Relaxed surfaces of Ni7O8 (Fm-3m)

Miller indices refer to the conventional cell with roughly a = 8.3 Å. A slab's termination, or an adsorbate's site, needn't be the most stable one. Unless it was free, the lattice is the bulk crystal's, which may come from another functional.

A (100) slab with H added as an adsorbate (1 H, 14 Ni and 16 O atoms, net moment 0.3 μB), relaxed in r2SCAN with the first 19 atoms held:
31
Lattice="5.8332 0 0 0 5.8422 0 0 0 22.2358" pbc="T T F"
O 0.009 2.815 5.729
O 0.002 0.051 5.921
Ni 1.261 1.466 5.875
Ni 4.588 1.476 5.886
Ni 5.822 3.04 7.707
O 1.389 1.281 7.782
O 4.455 1.294 7.792
Ni 2.914 5.723 7.849
Ni 0 5.812 7.799
O 1.332 4.528 7.901
O 4.493 4.533 7.896
O 5.829 0.041 9.682
Ni 1.465 1.486 9.836
Ni 4.362 1.487 9.845
O 5.829 2.943 9.838
O 2.911 0.022 9.898
Ni 1.442 4.407 9.9
Ni 4.378 4.408 9.89
O 2.911 2.962 10.053
O 1.558 1.587 11.857
O 4.245 1.591 11.869
Ni 5.819 2.802 11.909
Ni 2.9 0.097 12.018
Ni 2.902 2.876 11.962
O 1.526 4.205 11.974
O 4.282 4.214 11.987
Ni 1.49 4.465 13.857
Ni 4.248 4.497 13.854
O 2.855 5.738 14.036
O 2.877 3.057 14.068
H 2.871 2.145 14.403

A (100) slab (14 Ni and 16 O atoms), relaxed in r2SCAN with the first 19 atoms held:
30
Lattice="5.8332 0 0 0 5.8422 0 0 0 22.2358" pbc="T T F"
O 0.009 2.815 5.729
O 0.002 0.051 5.921
Ni 1.261 1.466 5.875
Ni 4.588 1.476 5.886
Ni 5.822 3.04 7.707
O 1.389 1.281 7.782
O 4.455 1.294 7.792
Ni 2.914 5.723 7.849
Ni 0 5.812 7.799
O 1.332 4.528 7.901
O 4.493 4.533 7.896
O 5.829 0.041 9.682
Ni 1.465 1.486 9.836
Ni 4.362 1.487 9.845
O 5.829 2.943 9.838
O 2.911 0.022 9.898
Ni 1.442 4.407 9.9
Ni 4.378 4.408 9.89
O 2.911 2.962 10.053
O 1.575 1.607 11.833
O 4.247 1.613 11.839
Ni 5.827 2.803 11.886
Ni 2.905 2.892 11.936
O 4.285 4.213 11.943
Ni 2.92 0.12 12.025
O 1.515 4.202 11.952
O 2.893 2.98 13.814
Ni 4.148 4.398 13.846
Ni 1.642 4.401 13.858
O 2.904 5.743 14.002

A (100) slab (14 Ni and 16 O atoms), relaxed in HSE06+D4 with the first 19 atoms held:
30
Lattice="5.8332 0 0 0 5.8422 0 0 0 22.2358" pbc="T T F"
O 0.009 2.815 5.729
O 0.002 0.051 5.921
Ni 1.261 1.466 5.875
Ni 4.588 1.476 5.886
Ni 5.822 3.04 7.707
O 1.389 1.281 7.782
O 4.455 1.294 7.792
Ni 2.914 5.723 7.849
Ni 0 5.812 7.799
O 1.332 4.528 7.901
O 4.493 4.533 7.896
O 5.829 0.041 9.682
Ni 1.465 1.486 9.836
Ni 4.362 1.487 9.845
O 5.829 2.943 9.838
O 2.911 0.022 9.898
Ni 1.442 4.407 9.9
Ni 4.378 4.408 9.89
O 2.911 2.962 10.053
O 1.596 1.622 11.845
O 4.227 1.626 11.851
Ni 5.827 2.786 11.887
Ni 2.909 2.896 11.929
Ni 2.914 0.121 12.027
O 1.534 4.2 11.967
O 4.275 4.211 11.96
O 2.909 2.969 13.797
Ni 1.658 4.394 13.868
Ni 4.142 4.41 13.858
O 2.894 5.74 14.055

A (100) slab with H added as an adsorbate (1 H, 14 Ni and 16 O atoms, net moment 1 μB), relaxed in HSE06+D4 with the first 19 atoms held:
31
Lattice="5.8332 0 0 0 5.8422 0 0 0 22.2358" pbc="T T F"
O 0.009 2.815 5.729
O 0.002 0.051 5.921
Ni 1.261 1.466 5.875
Ni 4.588 1.476 5.886
Ni 5.822 3.04 7.707
O 1.389 1.281 7.782
O 4.455 1.294 7.792
Ni 2.914 5.723 7.849
Ni 0 5.812 7.799
O 1.332 4.528 7.901
O 4.493 4.533 7.896
O 5.829 0.041 9.682
Ni 1.465 1.486 9.836
Ni 4.362 1.487 9.845
O 5.829 2.943 9.838
O 2.911 0.022 9.898
Ni 1.442 4.407 9.9
Ni 4.378 4.408 9.89
O 2.911 2.962 10.053
O 1.59 1.571 11.891
O 4.245 1.578 11.889
Ni 0 2.749 11.889
Ni 2.919 0.087 12.014
Ni 2.912 2.844 11.965
O 1.52 4.143 12.136
O 4.282 4.162 12.087
Ni 4.209 4.5 13.922
Ni 1.687 4.473 13.964
O 2.936 0.001 14.065
H 2.967 2.27 14.533
O 2.967 3.224 14.703
